Relaxed point defects in GeSe4Al2 (P-3m1)

Each is one defect in a periodic cell, named by the atoms that it adds and removes. Nearby atoms may have rearranged, and its site needn't be the most stable one. Unless it was free, the lattice is the bulk crystal's, which may come from another functional.

One Se vacancy (Al14Ge7Se27, charge +2), relaxed in r2SCAN+rVV10:
48
Lattice="-7.7695 -6.7286 0 -9.7119 3.3643 0 0 0 -13.177" pbc="T T T"
Ge -7.754 0.173 -13.06
Ge -13.425 -3.382 -12.933
Ge -3.928 -0.065 -12.906
Ge -11.616 0.047 -12.655
Se -11.485 -4.475 -11.583
Se -5.88 -1.204 -11.645
Se -7.792 2.369 -11.644
Se -9.646 -1.197 -11.52
Se -13.695 -1.086 -11.525
Se -1.838 -0.994 -11.461
Al -11.755 -4.498 -9.286
Al -5.813 -1.164 -9.336
Al -7.864 2.105 -9.348
Al -9.831 -1.177 -9.238
Al -1.984 -1.208 -9.185
Al -13.637 -1.132 -9.232
Se -5.902 1.064 -8.294
Se -15.522 -2.388 -8.224
Se -11.742 -2.3 -8.195
Se -3.959 -2.28 -8.187
Se -7.797 -2.179 -8.218
Se -9.754 1.053 -8.188
Se -9.907 -5.7 -8.098
Al -7.829 -4.539 -7.832
Se -7.745 -4.489 -5.189
Se -11.721 -4.446 -4.989
Se -5.725 -1.065 -5.006
Se -9.746 -1.05 -4.954
Se -7.733 2.15 -4.994
Se -1.963 -1.206 -4.938
Se -13.475 -1.117 -4.943
Al -9.78 -5.636 -4.161
Al -15.437 -2.304 -4.157
Al -7.731 -2.141 -4.171
Al -11.572 -2.278 -3.83
Al -3.926 -2.273 -3.835
Al -5.807 1.119 -3.803
Al -9.684 1.187 -3.847
Se -9.764 -5.607 -1.864
Se -15.433 -2.289 -1.856
Se -7.727 -2.111 -1.868
Se -3.918 -2.362 -1.516
Se -11.466 -2.178 -1.51
Se -5.777 1.139 -1.505
Se -9.788 1.261 -1.526
Ge -7.748 -6.516 -0.549
Ge -9.524 -3.391 -0.514
Ge -5.94 -3.422 -0.501

One Se vacancy (Al14Ge7Se27, charge -2), loosely relaxed in r2SCAN+rVV10:
48
Lattice="-7.7695 -6.7286 0 -9.7119 3.3643 0 0 0 -13.177" pbc="T T T"
Ge -13.84 -3.297 -12.859
Ge -5.906 -3.114 -12.791
Ge -3.996 -0.015 -12.691
Ge -8.059 -3.984 -11.72
Se -9.483 -1.885 -11.625
Se -1.97 -1.117 -11.595
Se -8.047 2.397 -11.615
Se -11.745 -4.458 -11.531
Se -13.604 -1.026 -11.506
Se -6.004 -0.923 -11.379
Al -9.693 -1.35 -9.391
Al -7.818 2.193 -9.361
Al -7.856 -4.5 -9.349
Al -2.042 -1.15 -9.313
Al -11.766 -4.592 -9.243
Al -13.698 -1.229 -9.227
Al -5.912 -1.191 -9.102
Se -9.777 0.973 -8.438
Se -9.802 -5.676 -8.214
Se -15.662 -2.319 -8.238
Se -11.705 -2.329 -8.238
Se -3.934 -2.322 -8.193
Se -5.937 1.099 -8.152
Se -7.835 -2.325 -8.083
Se -9.615 -1.143 -5.064
Se -1.821 -1.055 -5.125
Se -11.558 -4.529 -4.953
Se -13.544 -1.159 -5.049
Se -5.74 -1.098 -5.005
Se -7.637 2.314 -4.997
Se -7.681 -4.495 -4.899
Al -9.619 1.126 -4.159
Al -3.725 -2.253 -4.074
Al -11.592 -2.226 -3.984
Al -7.657 -2.211 -3.919
Al -5.759 1.13 -3.913
Al -9.611 -5.635 -3.819
Al -15.45 -2.197 -3.792
Se -9.753 1.359 -1.877
Se -3.813 -2.174 -1.814
Se -11.625 -2.294 -1.72
Se -7.871 -2.237 -1.651
Se -10.011 -5.292 -1.597
Se -5.899 1.152 -1.625
Se -15.643 -2.094 -1.525
Ge -11.635 -0.022 -0.725
Ge -7.928 0.053 -0.618
Ge -8.201 -6.06 -0.059

One Se vacancy (Al14Ge7Se27, charge +1, atomic moments summing to 0.5 μB), relaxed in r2SCAN+rVV10:
48
Lattice="-7.7695 -6.7286 0 -9.7119 3.3643 0 0 0 -13.177" pbc="T T T"
Ge -13.438 -3.388 -12.954
Ge -7.752 0.163 -13.042
Ge -3.936 -0.059 -12.937
Ge -11.631 0.042 -12.737
Se -5.872 -1.197 -11.655
Se -11.51 -4.482 -11.599
Se -9.673 -1.178 -11.579
Se -13.686 -1.091 -11.569
Se -7.799 2.358 -11.649
Se -1.869 -1.022 -11.514
Al -11.746 -4.515 -9.297
Al -13.608 -1.192 -9.271
Al -9.793 -1.105 -9.285
Al -5.834 -1.14 -9.344
Al -7.829 2.103 -9.346
Al -2.056 -1.174 -9.227
Se -15.444 -2.439 -8.285
Se -11.674 -2.287 -8.25
Se -7.811 -2.104 -8.311
Se -5.88 1.058 -8.297
Se -9.951 -5.716 -8.179
Se -3.987 -2.329 -8.245
Se -9.802 1.119 -8.246
Al -7.803 -4.531 -7.886
Se -11.681 -4.46 -4.979
Se -7.732 -4.494 -5.02
Se -5.747 -1.082 -4.999
Se -7.731 2.189 -4.975
Se -1.964 -1.183 -4.909
Se -13.486 -1.135 -4.915
Se -9.72 -1.052 -4.927
Al -9.742 -5.618 -4.073
Al -15.458 -2.283 -4.055
Al -7.727 -2.176 -4.094
Al -11.562 -2.282 -3.836
Al -3.929 -2.273 -3.844
Al -5.8 1.12 -3.827
Al -9.676 1.195 -3.845
Se -9.791 -5.635 -1.777
Se -15.403 -2.307 -1.758
Se -7.741 -2.093 -1.797
Se -3.946 -2.36 -1.528
Se -11.464 -2.202 -1.517
Se -5.786 1.134 -1.54
Se -9.778 1.269 -1.526
Ge -7.749 -6.531 -0.469
Ge -9.536 -3.4 -0.451
Ge -5.951 -3.418 -0.45

One Se vacancy (Al14Ge7Se27, charge -1, atomic moments summing to 0.5 μB), loosely relaxed in r2SCAN+rVV10:
48
Lattice="-7.7695 -6.7286 0 -9.7119 3.3643 0 0 0 -13.177" pbc="T T T"
Ge -13.637 -3.321 -12.93
Ge -3.891 0.006 -12.917
Ge -8.281 -4.026 -11.791
Se -9.5 -1.725 -11.651
Se -11.606 -4.45 -11.588
Se -5.88 -1.07 -11.581
Se -1.908 -1.134 -11.628
Se -13.674 -1.039 -11.617
Se -7.925 2.339 -11.643
Al -7.895 -4.451 -9.363
Al -9.721 -1.26 -9.382
Al -2.042 -1.136 -9.355
Al -7.845 2.206 -9.371
Al -11.756 -4.555 -9.299
Al -13.681 -1.179 -9.337
Al -5.908 -1.164 -9.273
Se -9.793 1.021 -8.4
Se -15.659 -2.271 -8.317
Se -11.722 -2.289 -8.293
Se -3.954 -2.29 -8.277
Se -9.802 -5.653 -8.237
Se -7.818 -2.255 -8.155
Se -5.927 1.09 -8.249
Se -7.708 -4.446 -4.953
Se -13.533 -1.103 -4.957
Se -1.869 -1.104 -4.997
Se -11.612 -4.462 -4.93
Se -9.638 -1.102 -4.938
Se -5.728 -1.088 -4.932
Se -7.694 2.29 -4.938
Al -9.646 -5.599 -3.925
Al -15.491 -2.187 -3.891
Al -11.605 -2.209 -3.862
Al -7.664 -2.199 -3.884
Al -3.78 -2.228 -3.891
Al -9.639 1.145 -3.944
Al -5.768 1.151 -3.848
Se -9.925 -5.384 -1.663
Se -9.751 1.294 -1.652
Se -11.601 -2.335 -1.586
Se -3.861 -2.272 -1.598
Se -15.614 -2.154 -1.583
Se -7.933 -2.214 -1.613
Se -5.856 1.152 -1.558
Ge -11.645 -0.104 -0.409
Ge -8.079 -6.208 -0.261
Ge -7.85 0.066 -0.17
Ge -6.166 -3.274 -0.004

One Al vacancy (Al13Ge7Se28, charge -3), loosely relaxed in r2SCAN+rVV10:
48
Lattice="-7.7695 -6.7286 0 -9.7119 3.3643 0 0 0 -13.177" pbc="T T T"
Ge -13.613 -3.33 -13.165
Ge -7.814 -0.01 -13.171
Ge -3.879 -0.017 -13.161
Ge -5.97 -3.436 -12.981
Ge -7.804 -6.591 -12.943
Ge -9.612 -3.429 -12.94
Se -11.673 -4.5 -11.561
Se -13.589 -1.109 -11.621
Se -9.751 -1.085 -11.622
Se -5.856 -1.103 -11.587
Se -1.967 -1.134 -11.605
Se -7.773 2.261 -11.581
Se -7.784 -4.465 -11.491
Al -13.687 -1.261 -9.291
Al -5.975 -1.195 -9.251
Al -9.65 -1.137 -9.289
Al -2.056 -1.052 -9.271
Al -11.63 -4.584 -9.224
Al -7.802 2.318 -9.241
Se -11.644 -2.26 -8.337
Se -3.962 -2.321 -8.348
Se -7.839 -2.213 -8.261
Se -9.797 1.141 -8.334
Se -5.893 1.083 -8.315
Se -9.84 -5.691 -8.205
Se -15.51 -2.295 -8.241
Se -13.534 -1.087 -4.979
Se -9.631 -1.102 -4.964
Se -5.753 -1.091 -4.952
Se -1.845 -1.081 -4.964
Se -11.576 -4.451 -4.937
Se -7.688 -4.453 -4.926
Se -7.692 2.275 -4.937
Al -9.631 -5.568 -3.863
Al -15.462 -2.201 -3.865
Al -11.602 -2.185 -3.915
Al -7.69 -2.21 -3.864
Al -3.783 -2.196 -3.929
Al -9.637 1.128 -3.906
Al -5.752 1.155 -3.896
Se -3.944 -2.27 -1.661
Se -9.719 -5.613 -1.59
Se -15.551 -2.262 -1.59
Se -11.626 -2.277 -1.643
Se -7.796 -2.252 -1.59
Se -5.834 1.111 -1.621
Se -9.709 1.169 -1.632
Ge -11.675 -0.003 -0.267

One Al vacancy (Al13Ge7Se28, charge -2, atomic moments summing to 0.7 μB), loosely relaxed in r2SCAN+rVV10:
48
Lattice="-7.7695 -6.7286 0 -9.7119 3.3643 0 0 0 -13.177" pbc="T T T"
Ge -5.978 -3.441 -12.961
Ge -7.811 -6.599 -12.939
Ge -9.627 -3.426 -12.913
Se -11.666 -4.492 -11.598
Se -13.62 -1.099 -11.647
Se -9.752 -1.11 -11.635
Se -5.852 -1.122 -11.62
Se -1.945 -1.129 -11.625
Se -7.796 2.247 -11.615
Se -7.785 -4.475 -11.468
Al -13.711 -1.244 -9.3
Al -5.976 -1.202 -9.268
Al -9.655 -1.148 -9.287
Al -2.044 -1.044 -9.275
Al -7.817 2.325 -9.26
Al -11.621 -4.567 -9.246
Se -11.665 -2.252 -8.362
Se -3.957 -2.31 -8.365
Se -5.89 1.092 -8.373
Se -15.538 -2.283 -8.268
Se -7.836 -2.224 -8.278
Se -9.795 1.136 -8.35
Se -9.827 -5.673 -8.234
Se -11.559 -4.452 -4.93
Se -7.682 -4.452 -4.921
Se -13.507 -1.1 -4.933
Se -9.62 -1.087 -4.92
Se -5.746 -1.096 -4.948
Se -1.859 -1.086 -4.923
Se -7.69 2.279 -4.932
Al -9.619 -5.564 -3.854
Al -15.458 -2.202 -3.865
Al -11.569 -2.206 -3.882
Al -7.676 -2.213 -3.86
Al -3.799 -2.207 -3.897
Al -9.631 1.153 -3.88
Al -5.745 1.155 -3.909
Se -9.719 -5.61 -1.57
Se -15.561 -2.252 -1.581
Se -11.581 -2.291 -1.594
Se -7.797 -2.253 -1.574
Se -3.976 -2.3 -1.616
Se -5.839 1.11 -1.628
Se -9.712 1.208 -1.589
Ge -11.672 0.001 -0.218
Ge -13.624 -3.337 -0.031
Ge -7.809 -0.019 -0.023
Ge -3.885 -0.024 -0.034

One Ge vacancy (Al14Ge6Se28, charge -2), relaxed in r2SCAN+rVV10:
48
Lattice="-7.7695 -6.7286 0 -9.7119 3.3643 0 0 0 -13.177" pbc="T T T"
Ge -5.908 -3.449 -13.124
Ge -3.776 -0.019 -13.141
Ge -7.817 0.112 -13.117
Se -7.798 -4.64 -11.679
Se -1.792 -1.039 -11.669
Se -7.929 2.355 -11.691
Se -11.693 -4.47 -11.612
Se -13.583 -1.09 -11.596
Se -9.714 -1.144 -11.6
Se -5.841 -1.112 -11.569
Al -7.825 -4.48 -9.409
Al -2.018 -1.174 -9.41
Al -7.796 2.198 -9.422
Al -11.685 -4.527 -9.334
Al -13.67 -1.163 -9.319
Al -5.879 -1.155 -9.301
Al -9.767 -1.128 -9.321
Se -9.753 -5.644 -8.313
Se -15.615 -2.278 -8.313
Se -11.709 -2.272 -8.274
Se -7.832 -2.278 -8.268
Se -3.922 -2.269 -8.263
Se -9.759 1.112 -8.306
Se -5.887 1.112 -8.282
Se -11.588 -4.477 -4.898
Se -7.719 -4.475 -4.875
Se -13.556 -1.094 -4.916
Se -9.646 -1.084 -4.909
Se -5.769 -1.093 -4.908
Se -1.864 -1.088 -4.869
Se -7.726 2.278 -4.869
Al -11.599 -2.21 -3.879
Al -7.71 -2.236 -3.856
Al -3.809 -2.201 -3.861
Al -5.792 1.162 -3.851
Al -9.68 -5.565 -3.759
Al -15.46 -2.192 -3.773
Al -9.654 1.117 -3.768
Se -11.646 -2.25 -1.612
Se -3.905 -2.273 -1.584
Se -7.775 -2.218 -1.578
Se -5.797 1.107 -1.572
Se -9.558 -5.717 -1.489
Se -15.696 -2.323 -1.514
Se -9.69 1.278 -1.498
Ge -9.676 -3.473 -0.059
Ge -13.713 -3.342 -0.053
Ge -11.583 0.09 -0.045

One Ge vacancy (Al14Ge6Se28, charge -1, atomic moments summing to 0.7 μB), relaxed in r2SCAN+rVV10:
48
Lattice="-7.7695 -6.7286 0 -9.7119 3.3643 0 0 0 -13.177" pbc="T T T"
Ge -5.931 -3.484 -13.136
Ge -3.783 -0.018 -13.139
Ge -7.818 0.121 -13.091
Se -7.801 -4.708 -11.71
Se -1.782 -1.031 -11.681
Se -7.934 2.354 -11.7
Se -11.675 -4.468 -11.634
Se -9.71 -1.161 -11.624
Se -13.582 -1.068 -11.638
Se -5.857 -1.118 -11.611
Al -7.83 -4.489 -9.418
Al -2.022 -1.169 -9.409
Al -7.803 2.202 -9.415
Al -11.684 -4.519 -9.344
Al -13.675 -1.15 -9.348
Al -9.781 -1.124 -9.338
Al -5.896 -1.149 -9.33
Se -9.754 -5.64 -8.32
Se -15.612 -2.268 -8.333
Se -11.722 -2.262 -8.299
Se -7.841 -2.279 -8.304
Se -3.939 -2.265 -8.295
Se -9.766 1.109 -8.316
Se -5.886 1.111 -8.307
Se -11.592 -4.475 -4.875
Se -7.713 -4.474 -4.864
Se -13.539 -1.1 -4.887
Se -9.638 -1.085 -4.877
Se -5.757 -1.102 -4.881
Se -7.726 2.276 -4.861
Se -1.865 -1.096 -4.846
Al -11.582 -2.216 -3.851
Al -9.676 -5.566 -3.765
Al -15.456 -2.195 -3.772
Al -7.698 -2.24 -3.841
Al -3.803 -2.214 -3.833
Al -9.649 1.124 -3.76
Al -5.795 1.154 -3.838
Se -11.63 -2.245 -1.57
Se -7.777 -2.201 -1.556
Se -9.552 -5.716 -1.48
Se -15.704 -2.331 -1.5
Se -3.906 -2.296 -1.543
Se -5.813 1.104 -1.548
Se -9.685 1.346 -1.469
Ge -9.672 -3.483 -0.087
Ge -13.705 -3.345 -0.048
Ge -11.559 0.123 -0.04

One interstitial Se atom (Al14Ge7Se29, charge -2), loosely relaxed in r2SCAN+rVV10:
50
Lattice="-7.7695 -6.7286 0 -9.7119 3.3643 0 0 0 -13.177" pbc="T T T"
Ge -5.819 -3.43 -13.096
Ge -3.744 0.029 -13.09
Ge -7.76 0.079 -13.144
Se -7.825 -4.528 -11.579
Se -11.71 -4.435 -11.607
Se -9.679 -1.16 -11.636
Se -5.796 -1.105 -11.642
Se -1.814 -1.14 -11.589
Se -13.506 -1.045 -11.634
Se -7.781 2.356 -11.588
Al -9.738 -1.161 -9.353
Al -13.643 -1.13 -9.356
Al -11.718 -4.517 -9.322
Al -7.835 -4.498 -9.306
Al -1.987 -1.163 -9.329
Al -5.866 -1.148 -9.336
Al -7.79 2.223 -9.321
Se -9.797 -5.625 -8.284
Se -11.702 -2.255 -8.299
Se -3.943 -2.262 -8.277
Se -15.556 -2.232 -8.301
Se -7.802 -2.246 -8.271
Se -9.745 1.068 -8.308
Se -5.869 1.078 -8.261
Se -9.703 3.337 -5.663
Se -11.465 -4.486 -4.962
Se -13.685 -1.269 -4.96
Se -9.796 -0.956 -4.969
Se -5.833 -1.133 -4.759
Se -7.764 -3.928 -4.734
Se -2.443 -1.339 -4.658
Se -7.276 1.932 -4.69
Al -9.432 -5.668 -4.19
Al -15.724 -2.458 -4.205
Al -9.793 1.392 -4.199
Al -11.653 -2.238 -3.973
Al -4.182 -2.544 -3.712
Al -7.907 -1.839 -3.729
Al -5.389 1.019 -3.718
Se -9.657 -5.613 -1.79
Se -15.544 -2.233 -1.816
Se -9.657 1.149 -1.806
Se -11.636 -2.238 -1.656
Se -3.956 -2.307 -1.416
Se -7.754 -2.138 -1.437
Se -5.673 1.08 -1.421
Ge -7.74 -6.701 -0.446
Ge -11.559 0.058 -0.173
Ge -13.645 -3.326 -0.072
Ge -9.666 -3.394 -0.046

One interstitial Al atom (Al15Ge7Se28, charge +3), relaxed in r2SCAN+rVV10:
50
Lattice="-7.7695 -6.7286 0 -9.7119 3.3643 0 0 0 -13.177" pbc="T T T"
Ge -9.743 -3.357 -12.96
Ge -13.562 -3.319 -12.974
Ge -11.624 -0.033 -12.941
Al -7.768 -6.714 -11.8
Se -5.838 -1.105 -11.697
Se -11.703 -4.497 -11.543
Se -9.657 -1.147 -11.526
Se -13.605 -1.049 -11.548
Se -7.724 -4.418 -11.281
Se -2.013 -1.101 -11.296
Se -7.743 2.191 -11.298
Al -5.873 -1.146 -9.341
Al -11.707 -4.483 -9.211
Al -9.767 -1.169 -9.199
Al -13.619 -1.145 -9.217
Al -7.805 -4.483 -8.955
Al -2.01 -1.149 -8.966
Al -7.803 2.201 -8.969
Se -11.707 -2.26 -8.185
Se -4.02 -2.281 -8.183
Se -7.784 -2.174 -8.166
Se -5.815 1.038 -8.191
Se -9.805 -5.587 -8.073
Se -15.525 -2.244 -8.073
Se -9.774 1.043 -8.07
Se -7.709 -4.403 -5.033
Se -1.963 -1.13 -5.019
Se -7.67 2.209 -5.018
Se -11.658 -4.411 -4.886
Se -9.695 -1.18 -4.894
Se -13.469 -1.093 -4.882
Se -5.771 -1.111 -4.892
Al -9.661 -5.58 -4.14
Al -15.493 -2.232 -4.143
Al -9.677 1.139 -4.134
Al -7.712 -2.198 -3.876
Al -3.864 -2.226 -3.851
Al -5.767 1.111 -3.865
Al -11.605 -2.224 -3.735
Se -9.71 -5.558 -1.803
Se -15.487 -2.259 -1.805
Se -9.752 1.097 -1.8
Se -7.82 -2.203 -1.551
Se -3.874 -2.314 -1.522
Se -5.769 1.144 -1.536
Se -11.634 -2.25 -1.386
Ge -7.765 -6.72 -1.07
Ge -5.855 -3.316 -0.115
Ge -7.724 0.011 -0.1
Ge -3.915 -0.035 -0.082

One interstitial Ge atom (Al14Ge8Se28, charge +4), loosely relaxed in r2SCAN+rVV10:
50
Lattice="-7.7695 -6.7286 0 -9.7119 3.3643 0 0 0 -13.177" pbc="T T T"
Ge -13.539 -3.291 -12.966
Ge -9.767 -3.353 -12.901
Ge -11.62 -0.066 -12.886
Ge -7.769 -6.716 -11.907
Se -5.86 -1.095 -11.708
Se -11.714 -4.505 -11.531
Se -9.646 -1.15 -11.495
Se -13.616 -1.029 -11.535
Se -7.707 -4.443 -11.269
Se -2.002 -1.08 -11.29
Se -7.772 2.187 -11.308
Al -5.859 -1.142 -9.35
Al -11.701 -4.469 -9.194
Al -9.766 -1.179 -9.165
Al -13.591 -1.142 -9.202
Al -7.794 -4.508 -8.913
Al -1.98 -1.135 -8.93
Al -7.815 2.215 -8.947
Se -4 -2.268 -8.198
Se -7.763 -2.187 -8.18
Se -5.824 1.047 -8.212
Se -9.803 -5.582 -8.054
Se -11.7 -2.262 -8.149
Se -15.503 -2.243 -8.062
Se -9.763 1.043 -8.051
Se -7.709 -4.411 -5.021
Se -1.963 -1.129 -5.014
Se -7.669 2.211 -5.014
Se -11.655 -4.407 -4.871
Se -9.708 -1.182 -4.893
Se -13.467 -1.099 -4.87
Se -5.768 -1.112 -4.916
Al -9.675 1.136 -4.154
Al -9.665 -5.582 -4.14
Al -15.489 -2.234 -4.146
Al -7.707 -2.189 -3.901
Al -3.873 -2.226 -3.864
Al -5.766 1.1 -3.88
Al -11.608 -2.227 -3.719
Se -9.715 -5.543 -1.78
Se -15.489 -2.266 -1.785
Se -9.778 1.091 -1.798
Se -7.839 -2.214 -1.572
Se -3.866 -2.32 -1.529
Se -5.784 1.156 -1.544
Se -11.623 -2.254 -1.361
Ge -0.007 0.003 -1.165
Ge -5.862 -3.279 -0.176
Ge -7.728 -0.009 -0.173
Ge -3.956 -0.049 -0.112

One interstitial Ge atom (Al14Ge8Se28, charge +2), relaxed in r2SCAN+rVV10:
50
Lattice="-7.7695 -6.7286 0 -9.7119 3.3643 0 0 0 -13.177" pbc="T T T"
Ge -9.784 -3.385 -12.984
Ge -13.595 -3.329 -13.042
Ge -11.649 -0.064 -12.955
Se -5.851 -1.087 -11.657
Se -11.707 -4.499 -11.531
Se -9.675 -1.154 -11.525
Se -13.638 -1.08 -11.539
Se -7.745 -4.394 -11.381
Se -2.083 -1.144 -11.356
Se -7.753 2.151 -11.387
Ge -0.039 -0.004 -10.719
Al -5.841 -1.141 -9.319
Al -11.71 -4.473 -9.2
Al -9.731 -1.177 -9.194
Al -13.592 -1.115 -9.207
Al -7.784 -4.545 -9.008
Al -1.934 -1.096 -8.986
Al -7.811 2.224 -9.017
Se -11.686 -2.245 -8.182
Se -7.758 -2.218 -8.19
Se -3.961 -2.249 -8.18
Se -5.825 1.059 -8.191
Se -15.467 -2.229 -8.06
Se -9.832 -5.54 -8.035
Se -9.742 1.008 -8.05
Se -7.693 -4.422 -4.986
Se -1.928 -1.111 -4.978
Se -7.671 2.243 -4.968
Se -11.632 -4.41 -4.874
Se -9.683 -1.155 -4.9
Se -13.481 -1.092 -4.869
Se -5.756 -1.096 -4.899
Al -9.646 -5.574 -4.038
Al -15.482 -2.218 -4.019
Al -9.657 1.148 -4.049
Al -7.702 -2.195 -3.895
Al -3.845 -2.215 -3.854
Al -5.757 1.132 -3.873
Al -11.593 -2.211 -3.752
Se -9.73 -5.572 -1.725
Se -15.509 -2.247 -1.699
Se -9.774 1.064 -1.738
Se -7.826 -2.249 -1.577
Se -3.867 -2.295 -1.533
Se -5.812 1.132 -1.548
Se -11.658 -2.26 -1.413
Ge -0.023 -0.017 -0.693
Ge -7.786 -0.025 -0.171
Ge -5.852 -3.303 -0.112
Ge -3.929 -0.015 -0.086

One interstitial Ge atom (Al14Ge8Se28, charge +3, atomic moments summing to 0.7 μB), relaxed in r2SCAN+rVV10:
50
Lattice="-7.7695 -6.7286 0 -9.7119 3.3643 0 0 0 -13.177" pbc="T T T"
Ge -13.536 -3.314 -12.968
Ge -9.748 -3.345 -12.898
Ge -11.638 -0.042 -12.884
Ge -7.776 -6.715 -11.889
Se -5.858 -1.114 -11.704
Se -11.685 -4.5 -11.525
Se -13.624 -1.061 -11.534
Se -9.666 -1.125 -11.498
Se -7.701 -4.355 -11.258
Se -2.096 -1.115 -11.268
Se -7.707 2.144 -11.296
Al -5.859 -1.142 -9.35
Al -11.695 -4.474 -9.192
Al -9.762 -1.165 -9.17
Al -13.604 -1.141 -9.203
Al -7.788 2.202 -8.964
Al -7.793 -4.478 -8.932
Al -2.005 -1.146 -8.939
Se -11.7 -2.256 -8.163
Se -4.018 -2.28 -8.165
Se -7.769 -2.165 -8.156
Se -5.8 1.038 -8.182
Se -9.793 -5.58 -8.064
Se -15.511 -2.248 -8.072
Se -9.762 1.055 -8.063
Se -7.709 -4.42 -5.01
Se -1.961 -1.12 -5.001
Se -7.681 2.215 -5.008
Se -11.675 -4.404 -4.894
Se -9.703 -1.201 -4.914
Se -13.456 -1.086 -4.902
Se -5.773 -1.11 -4.91
Al -9.686 -5.568 -4.114
Al -15.469 -2.221 -4.128
Al -9.68 1.112 -4.138
Al -7.71 -2.201 -3.9
Al -3.868 -2.224 -3.867
Al -5.778 1.109 -3.884
Al -11.613 -2.225 -3.722
Se -9.782 -5.498 -1.783
Se -15.391 -2.24 -1.798
Se -9.783 1.001 -1.811
Se -7.816 -2.234 -1.573
Se -3.858 -2.296 -1.536
Se -5.799 1.143 -1.55
Se -11.623 -2.239 -1.368
Ge -0.002 0 -1.186
Ge -5.847 -3.308 -0.18
Ge -7.739 -0.012 -0.176
Ge -3.948 -0.039 -0.108

One interstitial Ge atom (Al14Ge8Se28, charge +1, atomic moments summing to 0.6 μB), relaxed in r2SCAN+rVV10:
50
Lattice="-7.7695 -6.7286 0 -9.7119 3.3643 0 0 0 -13.177" pbc="T T T"
Ge -5.824 -3.29 -13.172
Ge -13.54 -3.402 -13.011
Ge -9.752 -3.282 -12.957
Ge -11.752 -0.059 -12.995
Se -5.824 -1.098 -11.625
Se -11.619 -4.503 -11.508
Se -13.675 -1.179 -11.511
Se -9.747 -1.051 -11.51
Se -7.744 -4.166 -11.427
Se -2.354 -1.288 -11.399
Se -7.556 2.053 -11.398
Ge -0.087 -0.032 -11.167
Al -5.828 -1.143 -9.274
Al -11.714 -4.477 -9.181
Al -9.713 -1.167 -9.183
Al -13.598 -1.087 -9.184
Al -7.795 -4.556 -9.126
Al -1.874 -1.066 -9.127
Al -7.819 2.236 -9.095
Se -11.681 -2.237 -8.175
Se -7.758 -2.233 -8.183
Se -3.921 -2.228 -8.164
Se -5.83 1.072 -8.167
Se -9.795 -5.551 -8.092
Se -15.519 -2.233 -8.12
Se -9.729 1.045 -8.096
Se -11.628 -4.441 -4.865
Se -7.704 -4.438 -4.941
Se -9.675 -1.15 -4.889
Se -13.503 -1.1 -4.892
Se -5.78 -1.107 -4.896
Se -1.914 -1.108 -4.946
Se -7.7 2.245 -4.931
Al -9.649 -5.587 -3.965
Al -15.486 -2.221 -3.959
Al -9.67 1.136 -3.973
Al -7.713 -2.208 -3.853
Al -3.851 -2.222 -3.87
Al -5.775 1.125 -3.862
Al -11.606 -2.217 -3.78
Se -9.782 1.036 -1.663
Se -9.708 -5.542 -1.648
Se -3.871 -2.255 -1.559
Se -15.454 -2.236 -1.646
Se -11.662 -2.261 -1.467
Se -7.789 -2.26 -1.543
Se -5.84 1.115 -1.549
Ge -9.7 3.344 -0.646
Ge -3.917 -0.004 -0.076
Ge -7.768 -0.047 -0.049

Se in place of one Al atom (Al13Ge7Se29, charge +1), loosely relaxed in r2SCAN+rVV10:
49
Lattice="-7.7695 -6.7286 0 -9.7119 3.3643 0 0 0 -13.177" pbc="T T T"
Ge -7.775 0.102 -12.901
Ge -13.525 -3.405 -12.788
Ge -3.953 -0.04 -12.79
Ge -11.663 0.005 -12.528
Se -7.767 -4.457 -12.274
Se -7.867 2.362 -11.561
Se -11.552 -4.462 -11.52
Se -9.686 -1.229 -11.461
Se -5.907 -1.2 -11.544
Se -13.724 -1.085 -11.428
Se -1.871 -1.033 -11.434
Se -7.771 -4.645 -10.112
Al -5.941 -1.177 -9.158
Al -7.817 2.256 -9.178
Al -11.668 -4.563 -9.145
Al -13.651 -1.226 -9.079
Al -9.686 -1.137 -9.109
Al -2.066 -1.107 -9.091
Se -5.892 1.086 -8.252
Se -11.649 -2.293 -8.182
Se -3.988 -2.302 -8.166
Se -9.782 1.142 -8.193
Se -9.876 -5.684 -8.083
Se -15.482 -2.362 -8.089
Se -7.812 -2.194 -8.123
Se -7.718 -4.464 -5.079
Se -13.522 -1.088 -4.966
Se -1.885 -1.135 -4.962
Se -11.66 -4.466 -4.927
Se -9.674 -1.072 -4.946
Se -5.745 -1.05 -4.938
Se -7.691 2.206 -4.927
Al -9.666 -5.58 -4.08
Al -15.497 -2.231 -4.083
Al -7.705 -2.217 -4.065
Al -11.593 -2.23 -3.914
Al -3.855 -2.22 -3.909
Al -9.649 1.176 -3.893
Al -5.778 1.139 -3.732
Se -9.777 -5.66 -1.732
Se -15.434 -2.274 -1.731
Se -7.743 -2.184 -1.713
Se -3.715 -2.271 -1.598
Se -11.677 -2.117 -1.594
Se -9.835 1.092 -1.569
Se -5.826 1.124 -1.45
Ge -17.436 -3.35 -0.597
Ge -9.777 -3.316 -0.557
Ge -5.719 -3.293 -0.512
